Relaxed structures from a DFT study of SiMe4 adsorbed on α-quartz SiO2(0001) with 9.7 geminal silanols per nm²

They can include metastable forms and reference structures, such as a clean host or a free molecule. Learned potentials proposed many of the starting structures, and made any amorphous part.

A slab (C4H40O84Si36), relaxed in r2SCAN+rVV10 with the first 56 atoms held:
164
Lattice="12.8783 0 0 -6.4392 11.153 0 0 0 30" pbc="T T F"
O 4.898 0.035 5
H 0.004 0.703 5.009
O 0.299 1.628 5
H 8.283 2.296 5.009
O 8.578 3.221 5
H 3.683 3.89 5.009
O 3.978 4.815 5
H -0.916 5.483 5.009
O -0.621 6.408 5
H 7.363 7.076 5.009
O 7.658 8.001 5
H 2.764 8.669 5.009
O 3.058 9.595 5
H -1.836 10.263 5.009
H 6.634 0.006 5.192
H 2.035 1.599 5.192
H 10.314 3.192 5.192
H 5.714 4.786 5.192
H 1.115 6.379 5.192
H -3.485 7.972 5.192
H 4.794 9.565 5.192
O 7.541 0.274 5.441
O 2.942 1.867 5.441
O -1.658 3.46 5.441
O 6.621 5.053 5.441
O 2.022 6.647 5.441
O -2.578 8.24 5.441
O 5.701 9.833 5.441
Si 4.106 0.968 6.098
Si -0.493 2.562 6.098
Si 7.786 4.155 6.098
Si 3.187 5.748 6.098
Si -1.413 7.341 6.098
Si 6.866 8.935 6.098
Si 2.267 10.528 6.098
O 9.677 0.513 6.697
O 5.077 2.107 6.697
O 0.478 3.7 6.697
O 8.757 5.293 6.697
O 4.157 6.887 6.697
O -0.442 8.48 6.697
O -5.042 10.073 6.697
O -0.869 1.538 7.291
O 7.41 3.131 7.291
O 2.81 4.724 7.291
O -1.789 6.317 7.291
O 6.49 7.911 7.291
O 1.891 9.504 7.291
O -2.709 11.097 7.291
Si 10.744 0.739 7.89
Si 6.144 2.333 7.89
Si 1.545 3.926 7.89
Si -3.054 5.519 7.89
Si 5.224 7.113 7.89
Si 0.625 8.706 7.89
Si -3.974 10.299 7.89
O 6.617 0.914 8.487
O 2.015 2.506 8.486
O 10.295 4.098 8.484
O 5.697 5.693 8.485
O 1.098 7.287 8.487
O -3.499 8.877 8.479
O 4.777 10.473 8.487
O 10.064 1.573 9.095
O 5.466 3.169 9.096
O 0.867 4.762 9.095
O 9.144 6.352 9.094
O 4.547 7.948 9.097
O -0.053 9.543 9.095
O -4.651 11.131 9.097
Si 1.746 1.473 9.7
Si 10.025 3.067 9.698
Si 5.429 4.663 9.7
Si 0.829 6.256 9.701
Si -3.774 7.848 9.693
Si 4.507 9.442 9.701
Si -0.09 11.036 9.702
O 4.899 0.095 10.381
O 0.291 1.673 10.371
O 8.575 3.275 10.379
O 3.978 4.874 10.379
O -0.623 6.465 10.377
O 7.65 8.06 10.362
O 3.056 9.648 10.38
O 7.494 0.12 10.819
O 2.888 1.711 10.82
O -1.709 3.304 10.815
O 6.573 4.901 10.818
O 1.972 6.493 10.819
O -2.636 8.085 10.815
O 5.649 9.679 10.822
Si 4.187 1.035 11.489
Si -0.411 2.621 11.479
Si 7.868 4.218 11.487
Si 3.267 5.81 11.49
Si -1.335 7.41 11.48
Si 6.951 8.999 11.478
Si 2.35 10.589 11.49
O 9.86 0.528 11.998
O 5.25 2.135 11.998
O 0.666 3.711 11.973
O 8.939 5.313 11.991
O 4.334 6.904 12.004
O -0.275 8.517 11.976
O -4.856 10.092 11.984
O 3.737 0.204 12.801
O -0.861 1.802 12.798
O 7.416 3.392 12.801
O 2.813 4.974 12.796
O -1.781 6.585 12.798
O 6.512 8.161 12.789
O 1.895 9.761 12.801
Si 10.772 0.895 13.289
Si 6.164 2.49 13.29
Si 1.562 4.068 13.277
Si -3.028 5.675 13.284
Si 5.259 7.267 13.285
Si 0.641 8.853 13.273
Si -3.951 10.449 13.282
O 6.904 1.236 13.997
O 2.296 2.821 14
O -2.283 4.426 13.993
O 5.994 6.019 14.006
O 1.371 7.584 13.959
O -3.211 9.199 13.995
O 5.079 10.806 14.008
H 0.953 6.717 14.139
H 6.495 0.37 14.188
H 1.888 1.951 14.181
H 10.187 3.557 14.183
H 5.577 5.158 14.209
H -3.62 8.332 14.184
H 4.678 9.932 14.192
O 1.558 0.189 14.289
H 8.894 1.598 14.29
O 9.847 1.797 14.293
H 4.296 3.205 14.31
O 5.251 3.39 14.304
H -0.332 4.767 14.26
O 0.622 4.966 14.27
H 7.971 6.371 14.286
O 8.925 6.568 14.294
H 3.409 7.988 14.327
O 4.358 8.194 14.289
H -1.228 9.547 14.296
O -0.273 9.741 14.299
H -5.836 11.148 14.278
H 2.961 5.924 15.337
H 2.226 8.977 16.223
H 0.028 6.956 16.337
C 3.184 5.731 16.388
H 4.259 5.866 16.533
H 2.946 4.682 16.584
C 2.623 8.655 17.189
H 3.701 8.832 17.186
C 0.368 6.598 17.311
H 0.097 5.543 17.392
Si 2.211 6.858 17.532
H 2.18 9.303 17.95
H -0.192 7.147 18.073
C 2.685 6.443 19.296
H 2.453 5.402 19.534
H 3.754 6.59 19.465
H 2.147 7.071 20.01

A slab (C4H40O84Si36), relaxed in r2SCAN+rVV10 with the first 56 atoms held:
164
Lattice="12.8783 0 0 -6.4392 11.153 0 0 0 30" pbc="T T F"
O 4.898 0.035 5
H 0.004 0.703 5.009
O 0.299 1.628 5
H 8.283 2.296 5.009
O 8.578 3.221 5
H 3.683 3.89 5.009
O 3.978 4.815 5
H -0.916 5.483 5.009
O -0.621 6.408 5
H 7.363 7.076 5.009
O 7.658 8.001 5
H 2.764 8.669 5.009
O 3.058 9.595 5
H -1.836 10.263 5.009
H 6.634 0.006 5.192
H 2.035 1.599 5.192
H 10.314 3.192 5.192
H 5.714 4.786 5.192
H 1.115 6.379 5.192
H -3.485 7.972 5.192
H 4.794 9.565 5.192
O 7.541 0.274 5.441
O 2.942 1.867 5.441
O -1.658 3.46 5.441
O 6.621 5.053 5.441
O 2.022 6.647 5.441
O -2.578 8.24 5.441
O 5.701 9.833 5.441
Si 4.106 0.968 6.098
Si -0.493 2.562 6.098
Si 7.786 4.155 6.098
Si 3.187 5.748 6.098
Si -1.413 7.341 6.098
Si 6.866 8.935 6.098
Si 2.267 10.528 6.098
O 9.677 0.513 6.697
O 5.077 2.107 6.697
O 0.478 3.7 6.697
O 8.757 5.293 6.697
O 4.157 6.887 6.697
O -0.442 8.48 6.697
O -5.042 10.073 6.697
O -0.869 1.538 7.291
O 7.41 3.131 7.291
O 2.81 4.724 7.291
O -1.789 6.317 7.291
O 6.49 7.911 7.291
O 1.891 9.504 7.291
O -2.709 11.097 7.291
Si 10.744 0.739 7.89
Si 6.144 2.333 7.89
Si 1.545 3.926 7.89
Si -3.054 5.519 7.89
Si 5.224 7.113 7.89
Si 0.625 8.706 7.89
Si -3.974 10.299 7.89
O 6.617 0.913 8.486
O 2.018 2.507 8.487
O 10.3 4.098 8.478
O 5.695 5.693 8.486
O 1.098 7.287 8.487
O -3.504 8.879 8.486
O 4.776 10.472 8.484
O 10.065 1.572 9.095
O 5.467 3.168 9.097
O 0.867 4.763 9.095
O 9.147 6.352 9.097
O 4.545 7.947 9.095
O -0.053 9.542 9.096
O -4.652 11.135 9.095
Si 1.75 1.476 9.701
Si 10.026 3.068 9.692
Si 5.428 4.662 9.701
Si 0.832 6.256 9.702
Si -3.772 7.846 9.7
Si 4.507 9.441 9.699
Si -0.09 11.036 9.701
O 4.899 0.092 10.381
O 0.298 1.685 10.379
O 8.573 3.281 10.362
O 3.978 4.868 10.382
O -0.618 6.467 10.383
O 7.653 8.047 10.375
O 3.058 9.649 10.38
O 7.494 0.121 10.818
O 2.894 1.713 10.819
O -1.713 3.305 10.813
O 6.572 4.901 10.82
O 1.977 6.493 10.819
O -2.629 8.084 10.819
O 5.653 9.679 10.814
Si 4.189 1.031 11.491
Si -0.414 2.631 11.481
Si 7.874 4.221 11.477
Si 3.271 5.811 11.491
Si -1.33 7.408 11.49
Si 6.95 8.996 11.48
Si 2.351 10.592 11.488
O 9.86 0.535 11.991
O 5.256 2.125 12.003
O 0.647 3.738 11.978
O 8.945 5.314 11.983
O 4.343 6.902 11.999
O -0.268 8.509 11.997
O -4.852 10.088 11.976
O 3.734 0.198 12.798
O -0.861 1.807 12.799
O 7.434 3.384 12.788
O 2.815 4.983 12.803
O -1.78 6.579 12.803
O 6.498 8.179 12.8
O 1.899 9.765 12.801
Si 10.771 0.896 13.284
Si 6.183 2.488 13.283
Si 1.563 4.074 13.274
Si -3.029 5.67 13.282
Si 5.253 7.27 13.29
Si 0.647 8.863 13.289
Si -3.955 10.444 13.28
O 6.918 1.239 14.002
O 2.294 2.805 13.959
O -2.289 4.42 13.995
O 6.003 6.029 14.007
O 1.387 7.609 13.995
O -3.219 9.196 13.999
O 5.076 10.799 13.992
H 1.873 1.94 14.143
H 6.501 0.377 14.203
H 10.179 3.553 14.185
H 5.601 5.156 14.193
H 0.977 6.743 14.19
H -3.627 8.326 14.181
H 4.667 9.931 14.183
O 1.544 0.185 14.276
H 8.891 1.591 14.285
O 9.845 1.788 14.295
H 4.336 3.206 14.329
O 5.284 3.416 14.287
H -0.305 4.765 14.302
O 0.649 4.96 14.303
H 7.964 6.369 14.278
O 8.919 6.563 14.288
H 3.374 7.97 14.291
O 4.327 8.169 14.295
H -1.221 9.579 14.31
O -0.266 9.764 14.304
H -5.849 11.139 14.265
H 3.872 1.157 15.343
H 3.147 4.231 16.183
C 4.145 0.997 16.388
H 0.989 2.172 16.403
H 5.223 1.149 16.482
H -2.511 11.104 16.625
C 3.577 3.937 17.144
H 4.652 4.128 17.108
C 1.358 1.853 17.381
H 1.103 0.797 17.505
Si 3.202 2.142 17.54
H 3.146 4.594 17.903
H 0.811 2.42 18.138
C 3.743 1.774 19.294
H 4.814 1.946 19.423
H 3.542 0.733 19.56
H 3.218 2.406 20.014

A slab (C4H40O84Si36), relaxed in r2SCAN+rVV10 with the first 56 atoms held:
164
Lattice="12.8783 0 0 -6.4392 11.153 0 0 0 30" pbc="T T F"
O 4.898 0.035 5
H 0.004 0.703 5.009
O 0.299 1.628 5
H 8.283 2.296 5.009
O 8.578 3.221 5
H 3.683 3.89 5.009
O 3.978 4.815 5
H -0.916 5.483 5.009
O -0.621 6.408 5
H 7.363 7.076 5.009
O 7.658 8.001 5
H 2.764 8.669 5.009
O 3.058 9.595 5
H -1.836 10.263 5.009
H 6.634 0.006 5.192
H 2.035 1.599 5.192
H 10.314 3.192 5.192
H 5.714 4.786 5.192
H 1.115 6.379 5.192
H -3.485 7.972 5.192
H 4.794 9.565 5.192
O 7.541 0.274 5.441
O 2.942 1.867 5.441
O -1.658 3.46 5.441
O 6.621 5.053 5.441
O 2.022 6.647 5.441
O -2.578 8.24 5.441
O 5.701 9.833 5.441
Si 4.106 0.968 6.098
Si -0.493 2.562 6.098
Si 7.786 4.155 6.098
Si 3.187 5.748 6.098
Si -1.413 7.341 6.098
Si 6.866 8.935 6.098
Si 2.267 10.528 6.098
O 9.677 0.513 6.697
O 5.077 2.107 6.697
O 0.478 3.7 6.697
O 8.757 5.293 6.697
O 4.157 6.887 6.697
O -0.442 8.48 6.697
O -5.042 10.073 6.697
O -0.869 1.538 7.291
O 7.41 3.131 7.291
O 2.81 4.724 7.291
O -1.789 6.317 7.291
O 6.49 7.911 7.291
O 1.891 9.504 7.291
O -2.709 11.097 7.291
Si 10.744 0.739 7.89
Si 6.144 2.333 7.89
Si 1.545 3.926 7.89
Si -3.054 5.519 7.89
Si 5.224 7.113 7.89
Si 0.625 8.706 7.89
Si -3.974 10.299 7.89
O 6.613 0.914 8.49
O 2.018 2.507 8.487
O 10.301 4.097 8.477
O 5.696 5.694 8.488
O 1.097 7.287 8.485
O -3.504 8.879 8.486
O 4.776 10.473 8.486
O 10.061 1.572 9.093
O 5.467 3.17 9.095
O 0.868 4.763 9.095
O 9.148 6.352 9.097
O 4.546 7.948 9.096
O -0.052 9.542 9.096
O -4.653 11.135 9.094
Si 1.749 1.475 9.701
Si 10.022 3.068 9.69
Si 5.428 4.663 9.702
Si 0.832 6.256 9.701
Si -3.77 7.847 9.701
Si 4.51 9.442 9.701
Si -0.091 11.035 9.704
O 4.899 0.086 10.389
O 0.297 1.684 10.378
O 8.569 3.284 10.357
O 3.978 4.87 10.383
O -0.618 6.464 10.382
O 7.658 8.05 10.381
O 3.061 9.649 10.384
O 7.496 0.119 10.819
O 2.894 1.71 10.819
O -1.719 3.302 10.813
O 6.569 4.9 10.823
O 1.979 6.497 10.816
O -2.624 8.085 10.817
O 5.657 9.68 10.814
Si 4.188 1.03 11.494
Si -0.416 2.632 11.478
Si 7.873 4.219 11.477
Si 3.271 5.813 11.491
Si -1.328 7.407 11.489
Si 6.952 8.999 11.485
Si 2.352 10.592 11.491
O 9.861 0.535 11.995
O 5.259 2.124 11.998
O 0.64 3.746 11.966
O 8.944 5.312 11.984
O 4.341 6.904 12.003
O -0.261 8.503 11.995
O -4.852 10.091 11.984
O 3.733 0.207 12.81
O -0.858 1.809 12.799
O 7.439 3.376 12.786
O 2.809 4.986 12.801
O -1.781 6.58 12.802
O 6.498 8.181 12.803
O 1.899 9.766 12.805
Si 10.774 0.897 13.286
Si 6.183 2.486 13.28
Si 1.553 4.078 13.265
Si -3.03 5.672 13.282
Si 5.254 7.27 13.294
Si 0.649 8.86 13.29
Si -3.954 10.448 13.288
O 2.28 2.804 13.943
O 6.906 1.238 14.01
O -2.29 4.423 13.997
O 6.004 6.027 14.007
O 1.387 7.608 14.002
O -3.213 9.2 14.003
O 5.081 10.801 13.995
H 1.858 1.943 14.139
H 6.493 0.372 14.199
H 10.18 3.555 14.187
H 5.6 5.153 14.188
H 0.977 6.742 14.192
H -3.621 8.331 14.189
H 4.67 9.934 14.186
O 1.546 0.184 14.29
H 8.897 1.592 14.293
O 9.85 1.79 14.297
H 4.339 3.211 14.331
O 5.285 3.423 14.276
H -0.318 4.768 14.289
O 0.637 4.963 14.292
H 7.964 6.373 14.277
O 8.919 6.567 14.287
H 3.38 7.964 14.309
O 4.331 8.17 14.301
H -1.227 9.563 14.298
O -0.273 9.759 14.298
H -5.847 11.134 14.278
H 3.677 1.411 15.676
H 3.152 4.724 15.755
H 0.888 2.72 16.346
C 3.988 1.558 16.712
H 5.066 1.733 16.721
C 3.502 4.625 16.785
H 4.582 4.791 16.792
H 3.797 0.619 17.239
C 1.212 2.675 17.388
H 3.037 5.433 17.357
Si 3.057 2.963 17.539
H 0.931 1.695 17.781
H 0.646 3.43 17.939
C 3.54 2.998 19.349
H 4.613 3.161 19.467
H 3.292 2.056 19.845
H 3.023 3.798 19.883

A slab (C4H40O84Si36), relaxed in r2SCAN+rVV10 with the first 56 atoms held:
164
Lattice="12.8783 0 0 -6.4392 11.153 0 0 0 30" pbc="T T F"
O 4.898 0.035 5
H 0.004 0.703 5.009
O 0.299 1.628 5
H 8.283 2.296 5.009
O 8.578 3.221 5
H 3.683 3.89 5.009
O 3.978 4.815 5
H -0.916 5.483 5.009
O -0.621 6.408 5
H 7.363 7.076 5.009
O 7.658 8.001 5
H 2.764 8.669 5.009
O 3.058 9.595 5
H -1.836 10.263 5.009
H 6.634 0.006 5.192
H 2.035 1.599 5.192
H 10.314 3.192 5.192
H 5.714 4.786 5.192
H 1.115 6.379 5.192
H -3.485 7.972 5.192
H 4.794 9.565 5.192
O 7.541 0.274 5.441
O 2.942 1.867 5.441
O -1.658 3.46 5.441
O 6.621 5.053 5.441
O 2.022 6.647 5.441
O -2.578 8.24 5.441
O 5.701 9.833 5.441
Si 4.106 0.968 6.098
Si -0.493 2.562 6.098
Si 7.786 4.155 6.098
Si 3.187 5.748 6.098
Si -1.413 7.341 6.098
Si 6.866 8.935 6.098
Si 2.267 10.528 6.098
O 9.677 0.513 6.697
O 5.077 2.107 6.697
O 0.478 3.7 6.697
O 8.757 5.293 6.697
O 4.157 6.887 6.697
O -0.442 8.48 6.697
O -5.042 10.073 6.697
O -0.869 1.538 7.291
O 7.41 3.131 7.291
O 2.81 4.724 7.291
O -1.789 6.317 7.291
O 6.49 7.911 7.291
O 1.891 9.504 7.291
O -2.709 11.097 7.291
Si 10.744 0.739 7.89
Si 6.144 2.333 7.89
Si 1.545 3.926 7.89
Si -3.054 5.519 7.89
Si 5.224 7.113 7.89
Si 0.625 8.706 7.89
Si -3.974 10.299 7.89
O 6.619 0.913 8.483
O 2.017 2.506 8.485
O 10.298 4.099 8.483
O 5.696 5.693 8.486
O 1.097 7.287 8.487
O -3.503 8.879 8.486
O 4.775 10.471 8.483
O 10.068 1.574 9.096
O 5.467 3.167 9.097
O 0.867 4.762 9.095
O 9.147 6.352 9.096
O 4.543 7.947 9.094
O -0.052 9.542 9.095
O -4.651 11.135 9.095
Si 1.75 1.476 9.7
Si 10.03 3.069 9.698
Si 5.428 4.662 9.7
Si 0.829 6.255 9.701
Si -3.773 7.846 9.699
Si 4.504 9.441 9.697
Si -0.089 11.037 9.698
O 4.898 0.095 10.373
O 0.299 1.682 10.381
O 8.579 3.279 10.375
O 3.977 4.869 10.379
O -0.622 6.465 10.38
O 7.649 8.047 10.369
O 3.053 9.65 10.376
O 7.492 0.122 10.817
O 2.894 1.716 10.817
O -1.704 3.307 10.816
O 6.573 4.899 10.818
O 1.973 6.491 10.819
O -2.632 8.084 10.819
O 5.648 9.677 10.814
Si 4.191 1.034 11.485
Si -0.408 2.627 11.486
Si 7.872 4.22 11.484
Si 3.271 5.811 11.488
Si -1.332 7.407 11.487
Si 6.946 8.994 11.476
Si 2.349 10.592 11.486
O 9.86 0.533 11.99
O 5.258 2.126 11.999
O 0.662 3.721 11.991
O 8.939 5.317 11.989
O 4.341 6.907 11.99
O -0.266 8.506 11.991
O -4.856 10.088 11.966
O 3.736 0.197 12.79
O -0.862 1.803 12.801
O 7.423 3.391 12.797
O 2.821 4.985 12.802
O -1.781 6.579 12.802
O 6.5 8.176 12.797
O 1.897 9.765 12.799
Si 10.769 0.893 13.284
Si 6.174 2.489 13.288
Si 1.573 4.077 13.286
Si -3.03 5.672 13.285
Si 5.252 7.269 13.283
Si 0.648 8.858 13.285
Si -3.954 10.443 13.266
O 6.917 1.241 14
O 2.313 2.824 13.994
O -2.289 4.421 13.994
O 5.993 6.022 13.999
O 1.395 7.605 13.987
O -3.217 9.197 13.985
O 5.076 10.797 13.993
H 6.492 0.39 14.224
H 1.898 1.959 14.178
H 10.178 3.554 14.187
H 5.587 5.151 14.181
H 0.984 6.739 14.183
H -3.626 8.331 14.186
H 4.668 9.928 14.183
H -5.848 11.144 14.245
O 1.546 0.186 14.264
H 8.889 1.589 14.289
O 9.843 1.786 14.295
H 4.308 3.188 14.312
O 5.257 3.403 14.289
H -0.304 4.774 14.294
O 0.649 4.972 14.297
H 7.97 6.372 14.291
O 8.924 6.567 14.296
H 3.372 7.973 14.28
O 4.326 8.169 14.288
H -1.226 9.564 14.297
O -0.27 9.746 14.305
H 3.994 0.735 15.43
C 4.396 0.742 16.446
H -4.61 9.795 16.51
H -1.265 11.13 16.504
H 1.193 1.627 16.578
H 4.874 1.712 16.603
C 1.702 1.721 17.54
H -3.338 9.105 17.52
C -4.113 9.875 17.478
H 2.106 2.735 17.603
Si 3.05 0.433 17.717
H 0.949 1.615 18.325
H -4.849 9.647 18.253
C 3.811 0.554 19.425
H 4.239 1.544 19.6
H -1.829 10.974 19.556
H 3.067 0.373 20.205
